Relaxed point defects in BiPb3Te4 (Pm-3m)

Each is one defect in a periodic cell, named by the atoms that it adds and removes. Nearby atoms may have rearranged, and its site needn't be the most stable one. Unless it was free, the lattice is the bulk crystal's, which may come from another functional.

One interstitial H atom (Bi4HPb12Te16), relaxed in r2SCAN with the lattice free:
33
Lattice="-6.504 -6.6912 -6.5039 -6.504 -6.6907 6.5045 -6.5043 6.6909 6.5039" pbc="T T T"
Te -6.511 -6.609 -3.282
Pb -6.511 -3.407 -3.283
Bi -6.511 -6.69 -0.01
Te -9.758 -6.638 -0.01
Pb -9.787 -3.445 -0.01
Te -6.511 -3.366 -0.01
Te -9.761 -9.983 3.244
Pb -9.757 -6.821 3.248
Te -13.015 -6.637 3.247
Pb -13.015 -3.445 3.218
Te -9.764 -3.292 3.241
Te -3.257 -3.292 3.241
Pb -9.769 -0.131 3.236
Pb -3.253 -0.13 3.236
Te -6.511 0.053 3.237
Te -6.511 -6.609 3.263
Pb -6.511 -3.407 3.263
Pb -6.511 3.246 3.266
Bi -13.015 -6.69 6.494
Te -16.287 -6.609 6.494
Te -9.742 -6.609 6.494
Bi -6.511 -6.394 6.494
Pb -16.288 -3.407 6.494
Te -13.015 -3.365 6.494
Pb -9.742 -3.407 6.494
Te -6.511 -3.085 6.494
Bi -6.511 -0.015 6.494
Te -9.768 0.054 6.494
Te -6.511 2.982 6.494
Pb -9.739 3.246 6.494
H -6.511 5.159 6.494
Te -9.764 -3.292 9.748
Pb -9.769 -0.13 9.752
